Relaxed structures from a DFT study of CH3CCHC(CH3)O adsorbed on Al-terminated RuAl(100)

They can include metastable forms and reference structures, such as a clean host or a free molecule. Learned potentials proposed many of the starting structures, and made any amorphous part.

A slab (Al48C5H7ORu36), relaxed in rev-vdW-DF2 with the first 48 atoms held:
97
Lattice="10.7907 0 0 -4.1503 9.9606 0 0 0 27.5" pbc="T T F"
Al 0 0 6
Al 4.15 0.83 6
Al 8.3 1.66 6
Al 1.66 2.49 6
Al 5.81 3.32 6
Al -0.83 4.15 6
Al 3.32 4.98 6
Al 7.471 5.81 6
Al 0.83 6.64 6
Al 4.98 7.471 6
Al -1.66 8.3 6
Al 2.49 9.131 6
Ru 2.075 0.415 7.496
Ru 6.225 1.245 7.496
Ru -0.415 2.075 7.496
Ru 3.735 2.905 7.496
Ru 7.886 3.735 7.496
Ru 1.245 4.565 7.496
Ru 5.395 5.395 7.496
Ru -1.245 6.225 7.496
Ru 2.905 7.056 7.496
Ru 7.055 7.886 7.496
Ru 0.415 8.716 7.496
Ru 4.565 9.546 7.496
Al 0 0 8.993
Al 4.15 0.83 8.993
Al 8.3 1.66 8.993
Al 1.66 2.49 8.993
Al 5.81 3.32 8.993
Al -0.83 4.15 8.993
Al 3.32 4.98 8.993
Al 7.471 5.81 8.993
Al 0.83 6.64 8.993
Al 4.98 7.471 8.993
Al -1.66 8.3 8.993
Al 2.49 9.131 8.993
Ru 2.075 0.415 10.489
Ru 6.225 1.245 10.489
Ru -0.415 2.075 10.489
Ru 3.735 2.905 10.489
Ru 7.886 3.735 10.489
Ru 1.245 4.565 10.489
Ru 5.395 5.395 10.489
Ru -1.245 6.225 10.489
Ru 2.905 7.056 10.489
Ru 7.055 7.886 10.489
Ru 0.415 8.716 10.489
Ru 4.565 9.546 10.489
Al 0.007 0.003 11.968
Al 4.167 0.829 11.998
Al 8.275 1.662 12
Al 1.65 2.484 11.963
Al 5.821 3.306 11.977
Al -0.84 4.146 11.967
Al 3.32 4.986 11.961
Al 7.472 5.799 11.969
Al 0.83 6.647 11.965
Al 4.979 7.471 11.965
Al -1.655 8.305 11.968
Al 2.483 9.149 11.989
Ru 2.086 0.416 13.533
Ru -0.423 2.074 13.518
Ru 3.727 2.902 13.491
Ru 1.237 4.57 13.508
Ru 5.396 5.403 13.513
Ru -1.247 6.222 13.507
Ru 2.903 7.056 13.52
Ru 7.065 7.88 13.519
Ru 0.428 8.73 13.524
Ru 4.559 9.551 13.509
Ru 6.218 1.25 13.613
Ru 7.886 3.718 13.566
Al 10.785 0.001 14.765
Al 1.66 2.494 14.778
Al 5.79 3.339 14.784
Al -0.828 4.147 14.793
Al 3.319 4.968 14.765
Al 7.473 5.801 14.792
Al 0.823 6.657 14.779
Al 4.977 7.488 14.774
Al -1.637 8.298 14.785
Al 8.339 1.652 14.948
Al 2.508 9.098 14.89
Al 4.099 0.824 14.95
C 5.548 1.189 16.223
O 8.405 1.214 16.751
H 5.016 3.291 16.782
C 6.337 0.07 16.852
C 5.637 2.427 17.128
C 7.669 0.247 17.242
H 6.661 2.794 17.333
H 1.627 9.276 17.424
H 5.142 8.91 17.753
H 5.188 2.18 18.109
C 4.209 9.289 18.203
H 3.568 8.448 18.497
H 4.495 9.854 19.105

A slab (Al48C5H7ORu36), relaxed in rev-vdW-DF2 with the first 48 atoms held:
97
Lattice="10.7907 0 0 -4.1503 9.9606 0 0 0 27.5" pbc="T T F"
Al 0 0 6
Al 4.15 0.83 6
Al 8.3 1.66 6
Al 1.66 2.49 6
Al 5.81 3.32 6
Al -0.83 4.15 6
Al 3.32 4.98 6
Al 7.471 5.81 6
Al 0.83 6.64 6
Al 4.98 7.471 6
Al -1.66 8.3 6
Al 2.49 9.131 6
Ru 2.075 0.415 7.496
Ru 6.225 1.245 7.496
Ru -0.415 2.075 7.496
Ru 3.735 2.905 7.496
Ru 7.886 3.735 7.496
Ru 1.245 4.565 7.496
Ru 5.395 5.395 7.496
Ru -1.245 6.225 7.496
Ru 2.905 7.056 7.496
Ru 7.055 7.886 7.496
Ru 0.415 8.716 7.496
Ru 4.565 9.546 7.496
Al 0 0 8.993
Al 4.15 0.83 8.993
Al 8.3 1.66 8.993
Al 1.66 2.49 8.993
Al 5.81 3.32 8.993
Al -0.83 4.15 8.993
Al 3.32 4.98 8.993
Al 7.471 5.81 8.993
Al 0.83 6.64 8.993
Al 4.98 7.471 8.993
Al -1.66 8.3 8.993
Al 2.49 9.131 8.993
Ru 2.075 0.415 10.489
Ru 6.225 1.245 10.489
Ru -0.415 2.075 10.489
Ru 3.735 2.905 10.489
Ru 7.886 3.735 10.489
Ru 1.245 4.565 10.489
Ru 5.395 5.395 10.489
Ru -1.245 6.225 10.489
Ru 2.905 7.056 10.489
Ru 7.055 7.886 10.489
Ru 0.415 8.716 10.489
Ru 4.565 9.546 10.489
Al 0.05 0.009 11.965
Al 4.134 0.827 11.965
Al 8.304 1.696 11.974
Al 1.643 2.489 11.978
Al 5.81 3.356 11.974
Al -0.842 4.139 11.987
Al 3.323 4.992 11.979
Al 7.471 5.79 11.994
Al 0.833 6.647 11.975
Al 4.984 7.43 11.971
Al -1.657 8.298 11.98
Al 2.473 9.118 11.979
Ru 6.228 1.264 13.437
Ru 4.614 9.55 13.369
Ru 2.069 0.417 13.528
Ru 3.726 2.916 13.529
Ru 1.241 4.569 13.522
Ru -1.242 6.217 13.53
Ru 7.031 7.895 13.544
Ru -0.463 2.033 13.572
Ru 7.885 3.674 13.614
Ru 5.391 5.411 13.563
Ru 2.916 7.094 13.556
Ru 0.436 8.726 13.55
Al 4.161 0.838 14.77
Al 1.633 2.482 14.782
Al 5.797 3.3 14.805
Al -0.821 4.128 14.811
Al 3.312 5.008 14.802
Al 7.472 5.809 14.796
Al 0.842 6.652 14.803
Al -1.661 8.306 14.78
Al 0.024 0.009 14.949
Al 4.954 7.545 14.897
Al 2.558 9.214 14.901
Al 8.26 1.458 15.07
C 7.605 0.166 16.552
O 6.5 9.792 16.722
H 5.841 1.35 17.128
C 4.266 9.039 17.137
C 5.64 8.898 17.23
H 7.057 7.292 17.511
C 6.592 0.676 17.585
H 3.709 8.297 17.736
C 6.282 7.835 18.08
H 1.883 9.812 18.072
H 7.081 1.248 18.394
H 5.551 7.114 18.47
H 6.796 8.319 18.927

A slab (Al48C5H7ORu36), relaxed in rev-vdW-DF2 with the first 48 atoms held:
97
Lattice="10.7907 0 0 -4.1503 9.9606 0 0 0 27.5" pbc="T T F"
Al 0 0 6
Al 4.15 0.83 6
Al 8.3 1.66 6
Al 1.66 2.49 6
Al 5.81 3.32 6
Al -0.83 4.15 6
Al 3.32 4.98 6
Al 7.471 5.81 6
Al 0.83 6.64 6
Al 4.98 7.471 6
Al -1.66 8.3 6
Al 2.49 9.131 6
Ru 2.075 0.415 7.496
Ru 6.225 1.245 7.496
Ru -0.415 2.075 7.496
Ru 3.735 2.905 7.496
Ru 7.886 3.735 7.496
Ru 1.245 4.565 7.496
Ru 5.395 5.395 7.496
Ru -1.245 6.225 7.496
Ru 2.905 7.056 7.496
Ru 7.055 7.886 7.496
Ru 0.415 8.716 7.496
Ru 4.565 9.546 7.496
Al 0 0 8.993
Al 4.15 0.83 8.993
Al 8.3 1.66 8.993
Al 1.66 2.49 8.993
Al 5.81 3.32 8.993
Al -0.83 4.15 8.993
Al 3.32 4.98 8.993
Al 7.471 5.81 8.993
Al 0.83 6.64 8.993
Al 4.98 7.471 8.993
Al -1.66 8.3 8.993
Al 2.49 9.131 8.993
Ru 2.075 0.415 10.489
Ru 6.225 1.245 10.489
Ru -0.415 2.075 10.489
Ru 3.735 2.905 10.489
Ru 7.886 3.735 10.489
Ru 1.245 4.565 10.489
Ru 5.395 5.395 10.489
Ru -1.245 6.225 10.489
Ru 2.905 7.056 10.489
Ru 7.055 7.886 10.489
Ru 0.415 8.716 10.489
Ru 4.565 9.546 10.489
Al 4.152 0.836 11.969
Al 8.299 1.65 11.971
Al 1.662 2.493 11.966
Al 5.81 3.328 11.974
Al -0.825 4.154 11.969
Al 3.321 4.981 11.984
Al 7.465 5.81 11.974
Al 0.837 6.643 11.974
Al 4.98 7.471 11.989
Al -1.669 8.296 11.971
Al 2.492 9.125 11.974
Al 6.638 9.957 11.965
Ru 2.077 0.416 13.515
Ru 6.225 1.244 13.524
Ru -0.415 2.077 13.515
Ru 3.731 2.921 13.532
Ru 7.894 3.732 13.528
Ru 1.262 4.567 13.533
Ru 5.373 5.417 13.54
Ru -1.246 6.224 13.524
Ru 2.934 7.043 13.54
Ru 7.029 7.881 13.535
Ru 0.409 8.722 13.528
Ru 4.572 9.519 13.535
Al 0.002 0.003 14.77
Al 4.147 0.848 14.791
Al 8.305 1.638 14.784
Al 1.66 2.489 14.787
Al 5.808 3.337 14.774
Al -0.812 4.154 14.791
Al 7.449 5.812 14.788
Al 0.846 6.645 14.774
Al -1.683 8.296 14.784
Al 2.5 9.112 14.788
Al 3.33 4.995 14.947
Al 4.965 7.449 15.065
O 3.326 4.982 16.761
C 5.003 7.512 17.093
H 6.811 8.684 17.328
H 5.326 9.637 17.354
C 5.763 8.675 17.684
C 3.677 5.497 17.887
C 4.451 6.669 18.05
H 5.782 8.675 18.788
H 3.575 3.709 19.057
H 2.091 4.668 19.061
C 3.191 4.742 19.092
H 4.621 6.919 19.107
H 3.496 5.21 20.035

A slab (Al48C5H7ORu36), relaxed in rev-vdW-DF2 with the first 48 atoms held:
97
Lattice="10.7907 0 0 -4.1503 9.9606 0 0 0 27.5" pbc="T T F"
Al 0 0 6
Al 4.15 0.83 6
Al 8.3 1.66 6
Al 1.66 2.49 6
Al 5.81 3.32 6
Al -0.83 4.15 6
Al 3.32 4.98 6
Al 7.471 5.81 6
Al 0.83 6.64 6
Al 4.98 7.471 6
Al -1.66 8.3 6
Al 2.49 9.131 6
Ru 2.075 0.415 7.496
Ru 6.225 1.245 7.496
Ru -0.415 2.075 7.496
Ru 3.735 2.905 7.496
Ru 7.886 3.735 7.496
Ru 1.245 4.565 7.496
Ru 5.395 5.395 7.496
Ru -1.245 6.225 7.496
Ru 2.905 7.056 7.496
Ru 7.055 7.886 7.496
Ru 0.415 8.716 7.496
Ru 4.565 9.546 7.496
Al 0 0 8.993
Al 4.15 0.83 8.993
Al 8.3 1.66 8.993
Al 1.66 2.49 8.993
Al 5.81 3.32 8.993
Al -0.83 4.15 8.993
Al 3.32 4.98 8.993
Al 7.471 5.81 8.993
Al 0.83 6.64 8.993
Al 4.98 7.471 8.993
Al -1.66 8.3 8.993
Al 2.49 9.131 8.993
Ru 2.075 0.415 10.489
Ru 6.225 1.245 10.489
Ru -0.415 2.075 10.489
Ru 3.735 2.905 10.489
Ru 7.886 3.735 10.489
Ru 1.245 4.565 10.489
Ru 5.395 5.395 10.489
Ru -1.245 6.225 10.489
Ru 2.905 7.056 10.489
Ru 7.055 7.886 10.489
Ru 0.415 8.716 10.489
Ru 4.565 9.546 10.489
Al 10.749 0.049 11.98
Al 4.181 0.819 11.958
Al 8.313 1.654 12.003
Al 1.638 2.515 11.958
Al 5.832 3.293 11.956
Al -0.841 4.155 12.005
Al 3.287 4.99 11.956
Al 7.512 5.765 11.97
Al 0.82 6.65 12.002
Al 4.922 7.491 11.97
Al -1.598 8.281 11.98
Al 2.5 9.122 12.005
Ru 7.062 7.895 13.324
Ru 2.074 0.413 13.403
Ru 5.391 5.389 13.406
Ru 6.24 1.236 13.531
Ru 3.734 2.904 13.497
Ru 1.232 4.575 13.531
Ru -0.406 2.05 13.59
Ru 7.877 3.752 13.581
Ru 2.924 7.054 13.581
Ru 0.39 8.714 13.589
Ru -1.304 6.275 13.653
Ru 4.634 9.51 13.654
Al 4.127 0.834 14.758
Al 8.304 1.655 14.829
Al 1.673 2.47 14.758
Al 5.792 3.338 14.77
Al -0.833 4.157 14.822
Al 3.344 4.97 14.77
Al 0.824 6.641 14.829
Al 2.498 9.13 14.823
Al 7.363 5.875 14.88
Al 5.083 7.395 14.883
Al -1.779 8.396 15.026
Al -4.017 9.886 15.029
O 6.248 6.671 16.245
C -2.876 9.178 16.655
H 2.5 1.07 16.784
C 2.009 0.32 17.436
C 6.585 7.15 17.52
C 7.327 8.268 17.655
H 1.324 0.888 18.094
H -1.343 9.869 18.083
H 6.425 5.262 18.541
H 4.945 6.233 18.569
C 6.046 6.297 18.619
H -3.272 8.527 18.706
H 6.327 6.695 19.602

A slab (Al48C5H7ORu36), relaxed in rev-vdW-DF2 with the first 48 atoms held:
97
Lattice="10.7907 0 0 -4.1503 9.9606 0 0 0 27.5" pbc="T T F"
Al 0 0 6
Al 4.15 0.83 6
Al 8.3 1.66 6
Al 1.66 2.49 6
Al 5.81 3.32 6
Al -0.83 4.15 6
Al 3.32 4.98 6
Al 7.471 5.81 6
Al 0.83 6.64 6
Al 4.98 7.471 6
Al -1.66 8.3 6
Al 2.49 9.131 6
Ru 2.075 0.415 7.496
Ru 6.225 1.245 7.496
Ru -0.415 2.075 7.496
Ru 3.735 2.905 7.496
Ru 7.886 3.735 7.496
Ru 1.245 4.565 7.496
Ru 5.395 5.395 7.496
Ru -1.245 6.225 7.496
Ru 2.905 7.056 7.496
Ru 7.055 7.886 7.496
Ru 0.415 8.716 7.496
Ru 4.565 9.546 7.496
Al 0 0 8.993
Al 4.15 0.83 8.993
Al 8.3 1.66 8.993
Al 1.66 2.49 8.993
Al 5.81 3.32 8.993
Al -0.83 4.15 8.993
Al 3.32 4.98 8.993
Al 7.471 5.81 8.993
Al 0.83 6.64 8.993
Al 4.98 7.471 8.993
Al -1.66 8.3 8.993
Al 2.49 9.131 8.993
Ru 2.075 0.415 10.489
Ru 6.225 1.245 10.489
Ru -0.415 2.075 10.489
Ru 3.735 2.905 10.489
Ru 7.886 3.735 10.489
Ru 1.245 4.565 10.489
Ru 5.395 5.395 10.489
Ru -1.245 6.225 10.489
Ru 2.905 7.056 10.489
Ru 7.055 7.886 10.489
Ru 0.415 8.716 10.489
Ru 4.565 9.546 10.489
Al 0.032 0.013 11.975
Al 4.11 0.819 11.97
Al 8.332 1.677 11.974
Al 1.641 2.483 11.995
Al 5.799 3.37 11.965
Al -0.836 4.135 11.987
Al 3.316 4.982 11.98
Al 7.476 5.795 11.978
Al 0.835 6.646 11.975
Al 4.983 7.455 11.965
Al -1.651 8.308 11.979
Al 2.485 9.11 11.98
Ru 6.209 1.293 13.368
Ru 4.58 9.556 13.439
Ru 3.754 2.886 13.546
Ru 1.235 4.566 13.53
Ru 5.399 5.392 13.527
Ru -1.24 6.224 13.522
Ru 2.906 7.079 13.55
Ru 7.068 7.881 13.53
Ru 2.091 0.418 13.563
Ru -0.472 2.051 13.614
Ru 7.866 3.675 13.572
Ru 0.445 8.742 13.556
Al 1.657 2.491 14.796
Al -0.854 4.15 14.811
Al 3.325 4.982 14.78
Al 7.473 5.782 14.782
Al 0.835 6.656 14.802
Al 4.982 7.484 14.771
Al -1.632 8.304 14.803
Al 6.626 9.941 14.806
Al 4.228 0.835 14.898
Al 5.811 3.349 14.948
Al 2.538 9.225 14.901
Al 8.126 1.545 15.07
C 7.172 0.448 16.55
O 5.712 3.141 16.724
C 5.854 0.788 17.132
H 4.791 9.245 17.146
C 5.212 2.009 17.235
H 3.195 2.727 17.522
C 3.875 9.677 17.594
H 1.229 9.952 17.731
C 3.988 2.207 18.088
H 3.328 8.844 18.079
H 8.355 0.394 18.402
H 3.59 1.26 18.476
H 4.249 2.861 18.936
